Relaxed surfaces of KTcAsO5 (C2/c)

Miller indices refer to the conventional cell with roughly a = 7.0 Å, b = 9.2 Å, c = 7.4 Å, beta = 115.0°. A slab's termination, or an adsorbate's site, needn't be the most stable one. Unless it was free, the lattice is the bulk crystal's, which may come from another functional.

A (110) slab (8 As, 8 K, 40 O and 8 Tc atoms), relaxed in r2SCAN:
64
Lattice="7.3783 0 0 3.0304 11.1136 0 0 0 24.7574" pbc="T T F"
K 4.779 4.91 7.881
K 6.295 10.467 7.881
O 5.239 2.342 8.021
O 6.754 7.898 8.021
As 8.471 4.953 8.054
As 9.986 10.51 8.053
O 0.928 0.512 8.287
O 2.443 6.069 8.287
O 1.696 3.434 8.693
O 3.211 8.991 8.693
O 7.2 5.517 9.237
O 8.715 11.074 9.237
O 3.343 1.333 9.599
Tc 5.177 1.799 9.623
O 4.859 6.89 9.599
Tc 6.692 7.356 9.623
Tc 1.463 1.747 9.777
Tc 2.978 7.304 9.777
O 6.957 2.127 10.09
O 8.472 7.684 10.09
O 4.591 3.682 10.295
O 6.106 9.239 10.295
O 1.218 0.086 11.004
O 2.733 5.642 11.004
O 2.024 2.995 11.349
O 3.539 8.552 11.349
As 3.328 4.089 11.378
As 4.844 9.646 11.378
K 6.963 4.304 11.5
K 8.478 9.861 11.5
O 4.924 1.365 11.822
O 6.439 6.921 11.823
O 3.969 4.192 12.935
O 5.485 9.749 12.935
K 1.93 1.253 13.258
K 3.446 6.809 13.258
As 5.565 1.467 13.379
O 6.87 2.562 13.409
As 7.08 7.024 13.38
O 8.385 8.119 13.409
O 7.676 5.471 13.754
O 9.19 11.028 13.754
O 4.303 1.875 14.462
O 5.818 7.431 14.463
O 1.936 3.43 14.667
O 3.452 8.987 14.667
Tc 7.431 3.809 14.98
Tc 8.946 9.366 14.98
Tc 3.717 3.758 15.135
Tc 5.232 9.315 15.135
O 5.55 4.224 15.158
O 7.065 9.781 15.158
O 1.694 0.04 15.52
O 3.209 5.597 15.52
O 7.197 2.123 16.064
O 8.712 7.679 16.064
O 7.965 5.045 16.47
O 9.481 10.602 16.47
As 0.423 0.604 16.704
O 3.655 3.215 16.737
As 1.938 6.161 16.704
O 5.169 8.772 16.737
K 4.114 0.647 16.876
K 5.629 6.204 16.876

A (10-1) slab (8 As, 8 K, 40 O and 8 Tc atoms, net moment 2 μB), relaxed in r2SCAN with the first 22 atoms held:
64
Lattice="7.6415 0 0 0 9.1665 0 0 0 27.6951" pbc="T T F"
O 5.964 1.9 12.396
O 2.143 2.683 12.396
Tc 5.165 0 12.512
Tc 1.344 4.583 12.512
O 0.546 6.484 12.628
O 4.366 7.266 12.628
O 2.77 5.315 13.848
O 6.59 8.435 13.848
O 4.115 0.46 14.029
K 0.295 1.552 14.029
K 4.115 3.031 14.029
O 0.295 4.124 14.029
As 4.115 6.338 14.029
As 0.295 7.412 14.029
O 5.461 5.315 14.21
O 1.641 8.435 14.21
O 0.044 6.484 15.43
O 3.864 7.266 15.43
Tc 3.066 0 15.546
Tc 6.887 4.583 15.546
O 2.267 1.9 15.662
O 6.088 2.683 15.662
As 1.477 7.031 7.721
K 3.99 1.399 7.927
As 4.648 7.18 7.882
O 3.03 8.026 7.94
O 0.474 0.771 8.061
K 0.304 3.435 8.17
O 4.4 3.924 8.167
O 2.086 5.452 8.239
O 5.631 8.569 8.337
O 0.522 7.475 9.166
Tc 7.192 0.053 9.382
O 4.377 6.371 9.449
Tc 3.484 4.655 9.481
O 6.265 1.945 9.579
O 2.506 2.742 9.601
O 0.994 0.752 10.796
O 4.83 3.915 10.918
As 2.341 1.768 10.977
As 6.146 2.846 11.005
O 2.388 5.047 10.995
K 6.318 6.181 11.001
K 2.377 7.638 11.007
O 6.26 8.747 10.993
O 3.707 0.758 11.159
O 7.543 3.832 11.151
O 4.49 0.686 16.762
O 0.703 4.011 16.808
As 2.088 3.015 16.953
K 5.833 7.687 17.039
O 7.147 0.737 17.098
O 2.049 8.527 17.127
As 5.669 1.924 17.195
O 3.411 3.953 17.182
O 5.957 5.045 17.299
Tc 0.949 0.33 18.234
K 2.112 6.085 18.314
O 1.739 2.081 18.376
Tc 5.838 5.129 19.073
O 4.667 6.339 19.388
O 7.355 5.641 19.644
O 0.615 8.612 19.625
O 5.419 3.673 19.804

A (11-1) slab (12 As, 12 K, 60 O and 12 Tc atoms), relaxed in r2SCAN with the first 44 atoms held:
96
Lattice="7.6415 0 0 -3.4433 10.9927 0 0 0 30.6786" pbc="T T F"
O 1.05 4.276 12.273
O -0.672 9.772 12.273
O 3.022 1.521 12.408
O 1.301 7.017 12.408
O 6.843 2.173 12.84
O 3.524 5.369 12.78
O 5.121 7.669 12.84
O 1.803 10.866 12.78
O -1.425 5.169 13.082
O -3.147 10.665 13.082
As 6.592 0.626 13.495
As 4.87 6.122 13.495
Tc 0 3.822 13.792
Tc -1.722 9.318 13.792
As 2.771 1.521 14.088
As 1.05 7.018 14.088
O 1.425 2.475 14.502
O -0.296 7.971 14.502
O 0.799 5.471 14.744
O -0.923 10.967 14.744
O 4.117 2.274 14.804
O 2.395 7.771 14.804
O 6.341 0.627 15.176
O 4.619 6.123 15.176
O -1.05 3.368 15.31
O -2.771 8.864 15.31
K 2.771 4.279 15.913
K 1.05 9.775 15.913
Tc 5.542 2.147 16.322
Tc 3.821 7.644 16.322
K 0.672 0.016 16.73
K -1.05 5.512 16.73
O 4.493 0.927 17.333
O 2.771 6.423 17.333
O 4.744 3.668 17.467
O 3.022 9.164 17.467
O 6.968 2.02 17.839
O 5.246 7.516 17.839
O 0.923 4.32 17.899
O -0.799 9.817 17.899
O 2.018 1.82 18.141
O 0.296 7.316 18.141
As 0.672 2.773 18.555
As -1.05 8.27 18.555
O 5.391 0.239 7.733
O 3.67 5.735 7.733
O 4.531 2.964 8.137
O 2.81 8.461 8.137
As 3.126 3.973 8.27
As 1.405 9.47 8.27
As -0.641 5.004 8.704
As -2.362 10.501 8.704
Tc 5.841 1.618 8.875
Tc 4.119 7.114 8.874
O -0.705 3.158 9.205
O -2.426 8.654 9.205
O 7.363 0.31 9.513
O 5.641 5.807 9.513
O 2.333 0.041 9.84
O 0.612 5.537 9.84
O 2.954 4.116 10.036
O 1.233 9.613 10.036
O 4.886 1.319 10.323
O 3.164 6.816 10.323
K 1.082 2.145 10.821
K -0.639 7.641 10.821
Tc 2.038 5.443 11.236
Tc 0.316 10.94 11.236
K 5.004 3.575 11.473
K 3.283 9.071 11.473
Tc 3.438 0.473 18.816
Tc 1.717 5.97 18.816
As 4.512 3.718 19.15
As 2.79 9.214 19.15
O 3.13 4.653 19.563
O 1.408 10.149 19.563
O 4.234 2.149 19.794
O 5.833 4.511 19.792
O 2.512 7.645 19.794
O 4.112 10.008 19.792
O 0.492 2.805 20.221
O -1.23 8.301 20.221
O 2.358 0.042 20.39
O 0.636 5.538 20.39
K 6.271 1.004 20.962
K 4.55 6.501 20.962
Tc -0.291 4.493 21.635
Tc -2.013 9.989 21.635
K 2.568 2.274 21.9
K 0.846 7.77 21.9
O 6.247 3.249 22.084
O 4.525 8.746 22.084
O 0.681 0.343 22.389
O -1.04 5.839 22.389
O 1.046 4.185 22.654
O -0.675 9.682 22.654

A (10-2) slab (12 As, 12 K, 60 O and 12 Tc atoms), relaxed in r2SCAN:
96
Lattice="9.1665 0 0 0 12.6368 0 0 0 25.7071" pbc="T T F"
O 0.8 2.293 7.15
O 8.365 8.611 7.15
K 7.551 6.311 8.015
K 1.613 12.629 8.015
O 0.559 4.936 8.06
As 1.796 6.273 8.121
O 8.606 11.254 8.06
As 7.368 12.591 8.121
Tc 9.132 3.133 8.376
O 5.131 6.217 8.438
Tc 0.033 9.452 8.377
O 4.034 12.535 8.438
O 7.247 3.735 8.804
O 1.918 10.053 8.804
O 8.322 1.165 8.89
O 0.842 7.483 8.89
O 5.348 1.874 9.632
O 2.72 5.656 9.604
O 3.816 8.192 9.632
O 6.444 11.974 9.604
K 3.034 3.086 9.974
Tc 4.47 6.264 10.044
K 6.13 9.405 9.974
Tc 4.695 12.582 10.044
O 0.494 3.102 10.116
As 6.318 3.174 10.119
O 8.67 9.421 10.116
As 2.847 9.492 10.12
O 2.674 0.609 10.595
O 5.216 4.388 10.581
O 6.491 6.928 10.595
O 3.949 10.706 10.581
O 7.25 2.76 11.485
O 8.461 5.229 11.507
O 1.914 9.078 11.485
O 0.703 11.547 11.507
K 7.624 0.207 11.839
K 1.541 6.526 11.839
As 1.744 0.189 11.932
O 5.036 0.18 11.911
O 4.129 6.498 11.911
As 7.421 6.507 11.932
Tc 0.009 3.348 11.991
Tc 9.156 9.667 11.991
O 0.717 1.455 12.437
O 1.902 3.981 12.411
O 8.448 7.773 12.437
O 7.263 10.3 12.411
O 3.864 2.281 13.27
O 6.485 6.073 13.297
O 5.3 8.6 13.27
O 2.68 12.392 13.297
Tc 4.572 0.388 13.716
Tc 4.592 6.706 13.717
As 2.838 3.548 13.775
O 8.712 3.556 13.796
O 0.452 9.875 13.796
As 6.327 9.866 13.775
K 6.124 3.529 13.869
K 3.041 9.847 13.868
O 6.497 0.976 14.222
O 3.878 4.826 14.2
O 2.667 7.295 14.222
O 5.287 11.144 14.2
O 1.908 3.127 15.112
O 0.633 5.667 15.126
O 7.257 9.445 15.112
O 8.532 11.985 15.126
O 4.087 0.634 15.591
As 7.43 0.562 15.588
As 1.734 6.881 15.588
O 5.078 6.952 15.591
K 1.547 0.65 15.733
Tc 9.053 3.791 15.663
K 7.618 6.968 15.733
Tc 0.112 10.109 15.663
O 8.399 1.862 16.076
O 7.304 4.399 16.103
O 0.765 8.181 16.076
O 1.861 10.717 16.103
O 5.426 2.571 16.817
O 3.739 8.89 16.817
O 6.501 0.001 16.903
O 2.664 6.32 16.903
Tc 4.616 0.603 17.331
O 0.548 3.838 17.269
Tc 4.549 6.921 17.331
O 8.617 10.156 17.269
As 6.38 3.782 17.586
O 5.142 5.119 17.647
As 2.785 10.101 17.586
O 4.023 11.437 17.647
K 2.968 3.744 17.692
K 6.197 10.062 17.692
O 3.782 1.443 18.557
O 5.383 7.762 18.557
